Relaxed structures from a DFT study of one Mo atom on free-standing monolayer h-BN with a single B vacancy whose 3 rim atoms are replaced by O

They can include metastable forms and reference structures, such as a clean host or a free molecule. Learned potentials proposed many of the starting structures, and made any amorphous part.

A slab (B35MoN33O3, net moment 2 μB), relaxed in r2SCAN+rVV10:
72
Lattice="14.9964 0 0 -7.4982 12.9873 0 0 0 14" pbc="T T F"
B 5.001 0.01 5.733
B 7.497 0.011 5.737
B 9.993 0.01 5.737
N 2.459 1.431 5.732
N 12.535 1.431 5.74
N 4.986 1.452 5.733
N 7.497 1.454 5.737
N 10.008 1.452 5.739
B -1.223 2.188 5.744
B 1.221 2.188 5.739
B 3.724 2.161 5.733
B 6.242 2.174 5.736
B 8.752 2.174 5.74
B 11.269 2.161 5.741
N -1.251 3.627 5.732
N 1.249 3.627 5.727
N 3.741 3.609 5.73
N 6.245 3.617 5.735
N 8.748 3.617 5.739
N 11.253 3.609 5.739
B -2.502 4.342 5.736
B -0.001 4.349 5.732
B 2.5 4.342 5.729
B 4.994 4.335 5.733
B 7.497 4.339 5.738
B 10 4.335 5.739
N -2.502 5.783 5.734
N -0.001 5.787 5.73
N 2.499 5.783 5.728
N 4.998 5.782 5.731
N 7.497 5.784 5.735
N 9.995 5.782 5.737
B -3.752 6.503 5.735
B -1.252 6.505 5.733
B 1.25 6.505 5.73
B 3.749 6.503 5.73
B 6.249 6.509 5.733
B 8.745 6.509 5.736
N -3.75 7.945 5.732
N -1.251 7.947 5.733
N 1.248 7.947 5.731
N 3.747 7.945 5.729
N 6.251 7.957 5.73
N 8.742 7.957 5.732
B -4.999 8.666 5.732
B -2.5 8.666 5.733
B -0.001 8.668 5.733
B 2.497 8.666 5.731
B 4.996 8.666 5.73
B 7.497 8.695 5.732
N -4.993 10.107 5.727
N -2.497 10.109 5.732
N -0.001 10.111 5.734
N 2.494 10.109 5.732
N 4.99 10.107 5.728
N 7.497 10.156 5.73
B -3.742 10.828 5.731
B -1.249 10.833 5.734
B 1.246 10.833 5.735
B 3.74 10.828 5.733
B -6.224 10.85 5.734
B 6.222 10.85 5.736
O -6.164 12.226 5.741
O 6.161 12.226 5.748
N -3.743 12.272 5.728
N -1.25 12.276 5.734
N 1.247 12.276 5.736
N 3.74 12.272 5.733
B -5.003 12.966 5.735
B 5 12.967 5.742
O -0.001 1.552 5.756
Mo -7.498 12.985 8.273

A slab (B35MoN33O3), relaxed in r2SCAN+rVV10:
72
Lattice="14.9964 0 0 -7.4982 12.9873 0 0 0 14" pbc="T T F"
N 2.479 1.41 5.502
N 5.006 1.431 5.501
N 7.517 1.434 5.493
N 10.028 1.433 5.48
N 12.557 1.411 5.482
O 0.019 1.534 5.495
B 3.742 2.14 5.503
B 11.293 2.141 5.486
B -1.196 2.165 5.493
B 1.236 2.164 5.501
B 6.261 2.154 5.499
B 8.772 2.155 5.49
N -1.23 3.607 5.499
N 1.269 3.606 5.503
N 3.761 3.588 5.504
N 6.266 3.597 5.501
N 8.769 3.597 5.496
N 11.274 3.588 5.494
B -2.48 4.321 5.499
B 0.02 4.328 5.503
B 2.519 4.321 5.504
B 5.014 4.314 5.503
B 7.517 4.319 5.5
B 10.021 4.315 5.498
N -2.481 5.763 5.502
N 0.019 5.767 5.504
N 2.52 5.763 5.503
N 5.019 5.762 5.502
N 7.517 5.764 5.501
N 10.016 5.762 5.501
B -3.731 6.483 5.502
B -1.231 6.485 5.503
B 1.27 6.485 5.502
B 3.769 6.483 5.502
B 6.27 6.489 5.501
B 8.765 6.49 5.501
N -3.73 7.925 5.502
N -1.23 7.927 5.502
N 1.269 7.927 5.498
N 3.768 7.925 5.496
N 6.272 7.938 5.497
N 8.763 7.938 5.5
B -4.978 8.647 5.502
B -2.48 8.647 5.502
B 0.019 8.648 5.498
B 2.518 8.645 5.492
B 5.017 8.646 5.492
B 7.518 8.678 5.497
N -4.972 10.087 5.501
N -2.476 10.089 5.5
N 0.019 10.091 5.492
N 2.514 10.088 5.479
N 5.012 10.086 5.481
N 7.518 10.137 5.492
B -6.205 10.837 5.498
B -3.723 10.809 5.501
B -1.229 10.813 5.496
B 1.266 10.812 5.483
B 3.762 10.805 5.478
B 6.245 10.836 5.483
O -6.143 12.206 5.499
O 6.182 12.206 5.473
N -3.723 12.252 5.501
N -1.23 12.256 5.495
N 1.267 12.256 5.477
N 3.762 12.252 5.47
B -4.989 12.945 5.501
B 5.031 12.947 5.476
B -2.479 12.977 5.5
B 0.017 12.979 5.489
B 2.514 12.979 5.478
Mo 3.478 12.249 8.53

A slab (B35MoN33O3, net moment 4 μB), relaxed in r2SCAN+rVV10:
72
Lattice="14.9964 0 0 -7.4982 12.9873 0 0 0 14" pbc="T T F"
B 5.001 0 5.736
B 7.497 0.002 5.735
B 9.993 0 5.731
N 2.459 1.421 5.738
N 4.986 1.442 5.74
N 7.497 1.444 5.74
N 10.008 1.442 5.735
N 12.535 1.421 5.732
O -0.001 1.543 5.75
B -1.223 2.178 5.737
B 1.221 2.178 5.74
B 3.724 2.151 5.741
B 6.242 2.164 5.743
B 8.752 2.164 5.74
B 11.269 2.151 5.735
N -1.251 3.617 5.725
N 1.249 3.617 5.728
N 3.741 3.599 5.739
N 6.245 3.607 5.744
N 8.748 3.607 5.741
N 11.253 3.599 5.733
B -2.502 4.332 5.728
B -0.001 4.339 5.727
B 2.5 4.332 5.733
B 4.994 4.325 5.742
B 7.497 4.329 5.744
B 10 4.325 5.737
N -2.502 5.773 5.725
N -0.001 5.777 5.723
N 2.499 5.773 5.729
N 4.998 5.772 5.739
N 7.497 5.774 5.742
N 9.995 5.772 5.735
B -1.252 6.495 5.724
B 1.25 6.495 5.725
B 3.749 6.493 5.733
B 6.249 6.499 5.74
B 8.745 6.499 5.739
B 11.245 6.493 5.73
N -3.75 7.935 5.727
N -1.251 7.937 5.722
N 1.248 7.937 5.723
N 3.748 7.935 5.729
N 6.252 7.947 5.736
N 8.742 7.947 5.735
B -4.999 8.656 5.731
B -2.5 8.657 5.726
B -0.001 8.658 5.724
B 2.497 8.657 5.726
B 4.996 8.656 5.732
B 7.497 8.685 5.737
N -4.993 10.097 5.729
N -2.497 10.099 5.727
N -0.001 10.101 5.725
N 2.494 10.099 5.725
N 4.99 10.097 5.727
N 7.497 10.146 5.735
B -6.224 10.84 5.74
B -3.742 10.818 5.731
B -1.249 10.823 5.728
B 1.246 10.823 5.727
B 3.74 10.818 5.728
B 6.222 10.84 5.738
O 6.161 12.216 5.747
N -3.743 12.262 5.732
N -1.25 12.266 5.732
N 1.247 12.266 5.73
N 3.74 12.262 5.726
B -5.003 12.957 5.742
B 5 12.957 5.737
O -6.164 12.216 5.753
Mo -0.001 0 8.278

A slab (B35MoN33O3), relaxed in r2SCAN+rVV10:
72
Lattice="14.9964 0 0 -7.4982 12.9873 0 0 0 14" pbc="T T F"
O -5.721 12.581 5.697
B 2.561 0.019 6.724
Mo 7.703 12.302 6.897
N 2.497 1.464 7.14
N -3.746 12.26 7.205
N 4.999 1.445 7.345
O 0.025 1.5 7.272
B 1.284 2.187 7.257
B 3.744 2.166 7.315
B -2.514 12.979 7.347
N 1.253 3.611 7.413
N 3.751 3.61 7.442
N 7.501 1.441 7.54
B -1.215 2.147 7.523
B 6.244 2.16 7.466
N -1.239 3.581 7.534
N 6.252 3.607 7.519
B 0.005 4.325 7.492
B 2.508 4.331 7.459
B 5.001 4.327 7.512
N -0.007 5.762 7.544
N 2.494 5.768 7.535
N -2.51 10.102 7.533
B -3.758 10.845 7.467
B -1.264 10.822 7.525
N -1.258 12.264 7.491
B 8.751 2.158 7.606
N 8.753 3.602 7.608
N 11.261 3.583 7.628
B 7.499 4.327 7.585
B 10.003 4.319 7.63
B 12.502 4.314 7.598
N -2.501 5.756 7.606
N 4.997 5.771 7.575
N 7.498 5.774 7.629
N 9.997 5.766 7.649
B -1.257 6.488 7.584
B 1.243 6.486 7.554
B 3.743 6.486 7.578
B 6.246 6.492 7.626
B 11.245 6.491 7.638
N -3.756 7.934 7.649
N -1.261 7.929 7.594
N 1.235 7.926 7.592
N 3.732 7.925 7.632
B 2.481 8.645 7.635
B -2.51 8.663 7.601
B -0.014 8.652 7.588
N -0.015 10.094 7.581
B 1.226 10.815 7.633
N 1.235 12.26 7.63
B -0.015 12.984 7.551
N 10.011 1.433 7.674
N 12.553 1.394 7.72
B 11.272 2.138 7.673
B 8.746 6.499 7.666
N 6.239 7.94 7.68
N 8.739 7.951 7.717
B 4.975 8.643 7.688
B -4.998 8.674 7.712
B 7.484 8.664 7.73
N -4.989 10.118 7.73
N 2.471 10.088 7.687
B 2.478 12.978 7.7
N 4.95 10.076 7.775
B -6.228 10.833 7.826
B 3.71 10.799 7.774
N 3.719 12.25 7.82
N 7.474 10.133 7.868
B 6.174 10.806 7.892
B 4.958 12.948 7.944
O 6.084 12.192 8.303

A slab (B35MoN33O3), relaxed in r2SCAN+rVV10:
72
Lattice="14.9964 0 0 -7.4982 12.9873 0 0 0 14" pbc="T T F"
O 2.161 0.058 5.733
Mo -6.941 12.614 6.566
B 2.583 0.103 7.13
B 8.652 10.795 7.553
N -3.752 12.269 7.559
O 0.029 1.516 7.654
N 2.498 1.493 7.722
N -5.061 10.104 7.684
B -3.796 10.839 7.665
O 6.148 12.144 7.738
N 12.542 1.383 7.801
B -1.224 2.155 7.795
B 1.284 2.201 7.826
N -2.543 10.099 7.839
B 4.979 12.921 7.836
B -2.528 12.975 7.781
N 4.987 1.441 7.883
N 10.006 1.418 7.939
B 11.264 2.126 7.89
B 3.74 2.174 7.925
N -1.252 3.583 7.925
N 11.25 3.571 7.927
B 12.486 4.312 7.947
N -3.784 7.932 7.925
B -2.538 8.661 7.92
B 9.959 8.669 7.886
B -1.291 10.814 7.915
N -1.271 12.256 7.906
N 7.492 1.428 7.978
B 6.233 2.149 7.992
B 8.743 2.144 7.982
N 8.743 3.586 8.02
B -0.011 4.327 8.032
B 9.991 4.305 7.987
N -2.52 5.754 7.983
N 9.983 5.75 8.006
B -1.277 6.488 8.031
B 11.223 6.488 7.973
N -1.285 7.929 8.013
N 8.721 7.924 8.03
N -0.036 10.089 8.022
N 7.443 10.073 7.991
B 6.187 10.747 7.976
N 1.231 12.249 8.008
N 3.732 12.234 7.977
B -0.025 12.972 7.965
B 2.479 12.964 7.976
N 1.237 3.612 8.06
N 3.739 3.606 8.136
N 6.24 3.592 8.104
B 7.489 4.31 8.098
N -0.026 5.762 8.095
B 8.732 6.48 8.069
B -0.035 8.648 8.067
B 7.468 8.634 8.112
N 2.463 10.081 8.137
B 1.212 10.806 8.056
B 3.708 10.789 8.093
B 2.493 4.325 8.154
B 4.99 4.315 8.175
N 2.476 5.762 8.23
N 7.486 5.753 8.152
B 1.225 6.482 8.172
B 6.233 6.47 8.225
N 1.216 7.924 8.165
N 6.222 7.912 8.237
B 2.466 8.638 8.198
B 4.968 8.62 8.237
N 4.952 10.064 8.154
N 4.982 5.756 8.255
B 3.728 6.473 8.263
N 3.717 7.915 8.267

A slab (B35N33O3), relaxed in r2SCAN+rVV10:
71
Lattice="14.9964 0 0 -7.4982 12.9873 0 0 0 14" pbc="T T F"
O 0.008 1.55 13.943
O -6.153 12.22 13.941
O 6.169 12.22 13.941
B 5.008 0.005 13.981
B 7.506 0.006 13.989
B 10.003 0.005 13.981
N 2.467 1.425 13.959
N 4.995 1.447 13.98
N 7.506 1.449 13.988
N 10.017 1.447 13.98
N 12.544 1.425 13.959
B -1.21 2.179 13.957
B 1.225 2.179 13.957
B 3.731 2.155 13.973
B 6.25 2.169 13.985
B 8.762 2.169 13.985
B 11.281 2.155 13.973
N -1.242 3.622 13.971
N 1.257 3.622 13.971
N 3.749 3.604 13.979
N 6.254 3.612 13.986
N 8.757 3.612 13.986
N 11.262 3.604 13.979
B -2.492 4.336 13.979
B 0.008 4.343 13.976
B 2.507 4.336 13.979
B 5.002 4.33 13.984
B 7.506 4.334 13.986
B 10.009 4.33 13.984
N -2.493 5.779 13.987
N 0.008 5.783 13.987
N 2.508 5.779 13.986
N 5.007 5.777 13.985
N 7.506 5.78 13.985
N 10.004 5.777 13.986
B -3.742 6.498 13.987
B -1.243 6.5 13.989
B 1.258 6.5 13.989
B 3.758 6.498 13.986
B 6.258 6.505 13.983
B 8.754 6.505 13.983
N -3.741 7.941 13.987
N -1.242 7.942 13.994
N 1.257 7.942 13.994
N 3.756 7.941 13.986
N 6.26 7.953 13.977
N 8.751 7.953 13.978
B -4.99 8.662 13.979
B -2.491 8.662 13.99
B 0.008 8.663 13.995
B 2.506 8.662 13.989
B 5.005 8.662 13.978
B 7.506 8.694 13.971
N -4.984 10.102 13.971
N -2.487 10.104 13.988
N 0.008 10.106 13.995
N 2.503 10.104 13.988
N 4.999 10.102 13.97
N 7.506 10.152 13.957
B -3.734 10.824 13.977
B -1.24 10.828 13.991
B 1.255 10.828 13.991
B 3.749 10.824 13.976
B -6.217 10.852 13.955
B 6.232 10.852 13.955
N -3.734 12.267 13.972
N -1.241 12.271 13.989
N 1.256 12.271 13.989
N 3.749 12.267 13.972
B -5 12.96 13.956
B 5.015 12.96 13.956
